Relaxed structures: amorphous Al87Mg13 oxide

A learned potential made each cell by melting and quenching, and DFT then relaxed it at 0 K.

A cell of the glass, with its volume free (Al36Mg5O59), relaxed in r2SCAN+rVV10:
100
Lattice="10.3523 0 0 0 10.3523 0 0 0 10.3523" pbc="T T T"
Al 7.039 1.233 0.081
Al 2.803 9.419 0.136
Al 10.078 0.231 0.163
Al 8.884 5.72 0.183
O 1.472 0.177 0.42
Mg 6.084 3.899 0.44
O 7.115 5.481 0.448
O 8.179 10.318 0.714
O 3.228 2.025 0.786
Al 9.348 2.952 0.802
Al 6.022 6.804 0.902
O 5.575 0.813 1.022
O 7.577 2.587 1.112
O 7.51 7.855 1.086
Al 3.172 3.84 1.243
O 2.475 5.572 1.292
O 9.929 6.657 1.401
O 3.679 9.396 1.592
O 10.053 1.425 1.711
Al 1.701 1.463 1.655
O 4.832 3.954 2.009
O 1.744 3.156 2.21
Al 1.197 6.361 2.207
O 9.63 3.95 2.339
Al 4.672 0.171 2.403
Al 8.715 0.374 2.397
O 5.224 6.592 2.427
Al 8.764 7.715 2.442
O 9.801 9.298 2.514
O 1.785 7.902 2.752
Mg 6.163 2.426 2.889
Mg 3.865 7.961 2.903
O 1.894 0.491 3.207
Al 5.362 5.135 3.407
Al 0.994 9.29 3.416
O 7.418 0.834 3.503
O 4.404 1.551 3.504
Al 8.496 4.54 3.539
Al 0.695 3.756 3.578
O 8.597 6.288 3.613
O 5.195 9.369 3.607
O 6.819 4.116 3.661
O 1.445 5.396 3.711
O 7.859 8.549 3.794
Al 2.866 1.502 4.342
Al 6.716 9.741 4.304
O 1.714 2.814 4.745
O 9.542 3.826 4.76
O 4.284 4.845 4.824
O 3.524 7.477 4.77
Al 2.79 5.822 4.856
O 6.099 6.556 4.94
Al 7.736 7.177 4.914
O 0.684 9.122 5.119
Al 4.968 7.857 5.811
O 6.482 9.006 5.927
O 2.782 1.042 6.096
Mg 2.184 8.195 6.228
Al 5.701 5.279 6.315
O 1.948 6.23 6.296
O 8.819 7.522 6.287
Al 9.088 3.695 6.438
Al 9.909 8.937 6.449
Al 1.61 2.384 6.467
O 7.524 5.188 6.607
O 10.3 2.268 6.915
O 3.925 8.992 6.9
O 8.803 10.221 6.965
O 5.639 0.821 7.057
O 7.889 2.652 7.159
O 9.944 5.012 7.242
O 5.01 6.662 7.186
O 2.247 3.783 7.348
O 5.241 3.778 7.283
Al 3.919 0.373 7.384
Al 7.018 9.95 7.426
Al 1.281 5.24 7.513
Al 8.675 6.204 7.463
O 0.758 8.421 7.609
Al 6.276 2.34 7.771
Al 9.046 1.448 7.933
Al 3.748 3.584 8.257
O 3.56 1.848 8.421
Mg 4.926 8.099 8.561
O 7.437 0.868 8.741
O 6.84 8.709 8.718
O 1.45 6.011 9.032
O 8.963 6.852 9.108
Al 0.597 7.676 9.189
O 4.006 10.004 9.29
O 5.763 2.444 9.529
O 9.731 1.655 9.57
O 3.671 4.444 9.797
O 9.846 8.984 9.834
Al 8.111 8.628 9.944
Al 4.346 1.333 9.985
O 9.512 4.236 10.032
Al 2.981 6.223 10.068
O 4.653 7.007 10.143
O 2.126 7.911 10.11

A cell of the glass, with its volume free (Al36Mg5O59), relaxed in r2SCAN+rVV10:
100
Lattice="10.314 0 0 0 10.314 0 0 0 10.314" pbc="T T T"
Mg 6.487 3.729 0.017
O 5.709 9.066 0.024
O 9.725 3.085 0.393
O 2.023 9.056 0.479
Al 5.889 0.559 0.561
Al 4.372 6.163 0.661
O 4.194 1.037 0.77
O 6.865 2.002 0.83
O 1.627 1.702 1.014
O 4.912 4.51 1.033
Al 2.645 0.275 1.141
Mg 3.417 3.053 1.115
Al 9.425 4.798 1.121
Al 6.993 8.182 1.096
Al 1.288 7.415 1.203
O 7.681 4.816 1.341
O 5.929 6.803 1.292
O 9.14 0.925 1.636
O 2.871 6.484 1.644
O 10.14 6.395 1.696
Al 0.125 2.189 1.9
O 6.527 9.912 2.082
Al 6.218 5.06 2.275
O 0.097 3.915 2.513
O 8.363 8.313 2.452
Al 8.23 10.124 2.612
O 0.949 8.212 2.803
O 2.776 0.168 2.97
O 3.23 2.923 3.087
O 6.28 3.649 3.342
Al 3.492 6.605 3.296
Al 9.724 7.353 3.303
O 5.073 5.913 3.446
Mg 5.02 9.826 3.488
O 0.637 1.533 3.577
O 3.751 8.285 3.624
Al 2.139 9.034 3.74
Al 4.816 2.984 3.85
Al 2.377 1.637 3.95
Al 10.25 4.264 4.206
O 8.51 0.213 4.313
O 5.024 1.315 4.281
O 9.557 5.877 4.465
O 9.011 3.055 4.643
Al 9.66 1.436 4.748
O 2.572 6.15 4.753
O 9.633 8.285 5.037
Al 5.401 5.462 5.106
O 6.356 9.638 5.204
O 1.29 3.691 5.288
O 4.382 4.013 5.256
O 7.042 5.154 5.346
O 1.738 8.705 5.372
Al 8.12 9.112 5.475
Al 2.76 4.623 5.623
Al 5.92 0.966 5.707
O 2.548 1.345 5.694
Al 7.767 3.631 5.708
O 7.312 7.549 5.824
Al 8.48 6.206 6.012
Al 3.096 7.653 5.957
O 4.702 6.764 6.055
Al 5.679 8.254 6.216
O 4.063 9.172 6.189
O 10.271 1.268 6.374
O 7.03 2.194 6.368
Al 0.481 8.064 6.488
Al 1.342 2.431 6.732
O 8.699 4.603 6.878
Al 3.434 0.36 7.109
O 5.08 1.03 7.235
O 8.313 9.74 7.201
O 2.914 4.471 7.334
O 9.543 7.031 7.35
O 2.027 7.261 7.37
Al 9.772 0.281 7.745
O 0.621 9.302 7.845
O 5.969 8.391 7.94
O 0.436 3.338 7.989
O 2.528 1.789 8.081
Al 6.396 2.022 8.131
Al 9.208 4.003 8.432
Al 3.512 3.277 8.488
O 3.321 9.51 8.581
Mg 2.252 5.726 8.713
Al 7.313 9.25 8.654
O 5.217 3.158 8.819
O 7.82 2.978 8.904
Al 1.833 8.594 8.952
Al 9.477 7.008 9.147
Al 4.643 8.444 9.083
O 6.913 0.583 9.175
O 9.723 0.985 9.282
O 3.883 6.886 9.458
Mg 1.026 2.407 9.585
O 9.302 5.339 9.597
O 0.909 7.178 9.698
O 8.187 8.15 9.813
O 2.597 3.941 9.856
Al 8.467 1.769 10.307

A cell of the glass, with its volume free (Al36Mg5O59), relaxed in r2SCAN+rVV10:
100
Lattice="10.2608 0 0 0 10.2608 0 0 0 10.2608" pbc="T T T"
O 9.908 2.309 0.003
Al 2.161 10.091 0.008
O 5.181 2.084 0.066
Al 2.568 5.551 0.13
O 6.175 8.89 0.119
O 7.524 0.927 0.173
Al 5.371 3.946 0.245
O 1.113 4.293 0.328
Al 9.568 4.042 0.386
Al 4.564 8.276 0.387
O 3.648 3.985 0.544
O 2.318 1.485 0.642
O 6.403 5.363 0.931
Al 0.344 7.876 1.047
Al 3.736 2.294 1.29
O 1.191 9.395 1.34
Al 6.444 1.535 1.412
O 6.051 3.259 2.01
O 3.949 8.535 2.012
O 9.02 3.934 2.075
O 2.662 5.953 2.052
O 4.893 1.027 2.299
O 9.982 6.885 2.361
Al 6.307 5.082 2.674
Al 1.175 0.083 2.904
O 0.041 1.337 2.94
O 7.507 1.317 2.947
Al 8.983 2.385 3.015
O 3.39 3.082 2.983
O 5.493 6.634 3.141
Al 3.737 7.021 3.055
Al 2.48 4.63 3.222
Al 9.508 5.277 3.266
Al 4.214 9.703 3.375
Al 5.067 2.532 3.486
O 2.732 0.406 3.573
O 7.723 5.695 3.628
O 0.818 4.338 3.743
O 8.177 8.658 3.672
Al 9.7 7.855 3.816
O 0.742 8.97 3.991
O 5.845 9.218 4.026
Al 7.304 10.195 4.036
O 5.612 4.152 4.148
Al 6.746 7.518 4.063
O 3.55 8.193 4.443
O 3.311 5.607 4.472
O 8.894 3.269 4.597
O 9.779 6.427 4.829
O 4.952 1.47 4.89
Mg 2.889 1.571 5.197
Al 0.302 3.371 5.2
Mg 7.342 4.284 5.187
Al 4.518 4.436 5.574
O 7.379 0.476 5.731
Al 1.365 9.051 5.657
O 0.959 1.898 5.76
Al 3.535 7.088 5.842
O 7.016 7.481 5.845
O 3.213 3.384 6.08
O 1.766 7.378 6.204
Al 0.461 6.232 6.278
Al 5.908 1.527 6.434
O 5.876 3.341 6.403
O 10.143 9.631 6.423
O 2.473 10.228 6.366
O 0.733 4.53 6.51
O 4.737 5.903 6.455
Mg 5.914 8.896 6.736
Al 8.621 0.036 6.971
O 7.832 4.875 6.97
Al 7.866 6.604 7.095
Al 0.915 0.954 7.337
O 4.117 8.127 7.287
O 4.955 0.338 7.433
Al 2.18 3.894 7.409
O 9.622 6.858 7.508
Al 3.385 9.677 7.847
O 9.459 1.252 7.921
Al 6.848 3.656 7.868
O 6.986 1.873 7.989
O 7.516 9.376 7.995
O 1.699 2.44 8.281
Mg 4.42 6.135 8.341
O 2.672 5.157 8.492
O 1.633 10.081 8.621
O 7.216 6.911 8.738
O 5.779 4.644 8.898
Mg 5.884 0.54 9.212
Al 9.997 6.848 9.202
Al 8.467 1.872 9.27
O 7.953 3.645 9.486
Al 7.616 8.516 9.527
Al 7.347 5.426 9.736
O 3.766 9.586 9.705
Al 1.342 2.65 9.981
O 9.089 5.661 10.094
O 4.026 6.72 10.13
O 1.242 6.962 10.092
O 9.277 8.262 10.102

A cell of the glass, with its volume free (Al36Mg6O60), relaxed in r2SCAN+rVV10:
102
Lattice="10.3244 0 0 0 10.3244 0 0 0 10.3244" pbc="T T T"
Al 5.07 1.234 0.036
O 3.748 4.55 0.005
O 5.862 9.729 0.064
O 3.336 0.472 0.302
O 7.066 4.29 0.437
Al 2.755 8.876 0.371
O 7.676 6.999 0.79
O 6.656 1.531 0.914
O 2.179 7.264 0.853
Al 7.322 10.256 0.899
Mg 1.026 2.286 1.044
O 5.119 6.954 0.975
Al 9.813 9.571 1.165
O 9.913 3.646 1.348
O 10.021 7.851 1.257
Al 6.401 5.731 1.462
O 4.455 2.249 1.598
Al 3.8 3.92 1.613
O 0.563 0.465 1.729
Al 8.227 3.823 1.687
O 3.431 9.12 2.044
O 2.113 3.789 2.101
Al 8.862 6.86 2.218
Al 3.691 0.583 2.252
Al 1.267 7.324 2.306
O 8.286 9.734 2.281
Al 4.235 7.576 2.437
O 5.186 4.737 2.483
Al 6.089 1.953 2.582
Al 0.56 4.359 2.644
O 7.872 5.348 2.609
O 7.855 2.532 2.825
O 0.167 6.035 2.898
O 5.25 0.427 3.113
O 2.394 1.258 3.184
O 2.867 6.713 3.192
O 0.809 8.608 3.422
Al 1.115 0.035 3.462
O 5.554 7.631 3.548
O 8.471 7.597 3.854
O 0.03 3.442 4.05
Al 9.029 2.231 4.071
Al 8.463 9.513 4.096
O 9.794 0.642 4.205
O 5.671 2.597 4.173
Al 5.319 4.284 4.269
Mg 2.402 2.582 4.728
O 3.575 4.324 4.665
Al 3.043 5.978 4.755
O 7.184 0.19 4.908
Al 5.244 0.888 4.928
Mg 0.143 7.418 4.928
Al 7.728 6.407 5.041
O 6.386 5.3 5.223
Al 5.323 8.065 5.184
O 1.596 10.173 5.217
O 3.622 1.425 5.628
O 4.608 9.561 5.603
O 1.619 6.278 5.703
O 9.377 9.074 5.739
O 8.539 2.438 5.752
O 4.128 6.926 5.864
Al 0.196 0.476 6.027
Mg 9.923 3.854 5.954
O 9.204 5.963 6.019
O 6.903 7.727 6.077
O 0.905 2.173 6.299
Al 2.998 10.022 6.256
Al 7.402 1.27 6.366
O 5.784 1.632 6.596
Al 8.119 8.735 6.972
Al 2.563 6.886 7.137
O 2.119 8.622 7.101
Mg 5.58 6.117 7.212
Al 4.218 1.863 7.333
O 7.784 0.03 7.58
O 3.16 3.31 7.575
O 0.401 4.339 7.635
O 0.051 0.096 7.808
Al 1.442 2.989 7.815
Al 9.971 5.888 7.757
O 3.146 0.518 7.863
O 3.699 5.82 8.059
O 6.007 4.49 8.205
O 9.133 7.935 8.259
Al 0.691 8.638 8.265
O 1.072 6.829 8.351
Al 8.935 0.828 8.698
O 8.32 2.453 8.693
Al 4.328 4.11 8.721
O 6.458 7.414 8.7
O 8.573 5.435 8.804
O 4.855 2.278 9.021
Al 7.48 3.967 9.018
Al 2.151 0.62 9.26
O 1.286 2.125 9.392
Al 8.018 6.997 9.391
O 3.749 8.219 9.413
Mg 3.005 6.297 9.807
O 1.299 9.447 9.77
Al 5.386 8.101 9.898
O 8.778 10.215 10.181

A cell of the glass, with its volume free (Al36Mg5O59), relaxed in r2SCAN+rVV10:
100
Lattice="10.2752 0 0 0 10.2752 0 0 0 10.2752" pbc="T T T"
Mg 9.502 0.706 0.389
O 7.96 9.715 0.389
Al 6.297 5.203 0.47
Al 3.514 6.191 0.632
O 2.948 2.773 0.703
O 0.266 3.622 0.709
O 7.745 4.105 0.748
Al 6.583 0.517 1.01
O 9.763 7.194 1.099
Mg 3.814 9.358 1.322
O 4.685 5.273 1.548
O 5.085 1.609 1.592
O 5.723 9.337 1.626
O 3.05 7.544 1.672
O 6.771 6.373 1.836
O 7.776 1.571 1.955
O 2.539 0.311 2.117
Al 9.521 8.433 2.229
O 9.951 10.213 2.175
Al 2.749 2.037 2.295
Al 7.867 3.313 2.325
Al 0.5 4.119 2.408
Al 6.45 7.986 2.445
O 1.634 5.344 2.602
O 1.174 2.591 3.001
Al 1.969 6.975 2.965
O 6.334 3.706 3.057
O 9.168 4.3 3.124
Al 5.686 5.508 3.137
O 8.003 8.547 3.144
Al 1.212 10.009 3.06
Al 5.442 2.19 3.238
O 0.811 8.29 3.174
Mg 8.183 0.427 3.617
O 3.766 2.628 3.625
O 5.303 7.407 3.704
O 6.247 1.092 4.305
O 9.138 2.009 4.452
O 7.137 5.739 4.476
O 1.274 0.493 4.635
Al 0.669 2.129 4.686
O 4.645 5.092 4.65
Al 8.809 5.173 4.666
O 2.417 6.936 4.73
O 9.675 6.669 4.883
O 3.494 9.367 4.883
Al 3.552 3.743 4.982
Al 4.059 7.741 4.964
Mg 7.946 7.763 5.053
O 1.744 3.498 5.482
O 7.861 9.71 5.505
Al 0.877 7.145 5.693
Al 5.945 5.812 5.814
Al 6.528 0.535 5.938
Al 2.164 9.737 5.932
Al 8.713 2.554 6.076
O 9.133 4.225 6.114
O 0.657 8.798 6.248
O 4.394 2.929 6.286
O 4.909 7.208 6.432
O 10.048 1.553 6.709
Mg 9.382 9.861 6.729
O 7.22 2.01 6.835
O 7.398 6.78 6.752
O 5.126 0.226 7.037
O 2.295 0.914 7.035
Al 1.493 4.371 7.023
Al 3.927 1.512 7.138
O 1.115 6.106 7.122
O 5.781 5.002 7.346
O 2.939 8.744 7.489
O 3.118 4.87 7.585
Al 0.918 1.549 8.011
Al 4.591 3.92 7.987
O 8.096 10.226 8.105
Al 8.214 6.237 8.179
Al 5.622 6.727 8.152
Al 4.531 9.248 8.222
O 1.187 3.243 8.422
Al 2.504 6.428 8.407
Al 7.493 1.508 8.547
O 6.031 8.466 8.631
O 3.927 2.329 8.651
O 8.963 7.781 8.708
Al 2.025 9.298 8.98
O 9.493 5.343 9.065
Al 7.667 8.911 9.142
O 0.771 0.283 9.228
O 4.115 6.77 9.224
O 8.891 2.27 9.302
O 6.878 6.152 9.341
O 1.42 7.68 9.28
O 6.187 1.326 9.698
O 5.314 4 9.717
O 3.599 9.766 9.671
Al 10.163 6.962 9.756
Al 9.111 3.874 9.966
O 2.178 5.396 9.991
Al 1.803 3.709 10.054
Al 4.709 2.396 10.258
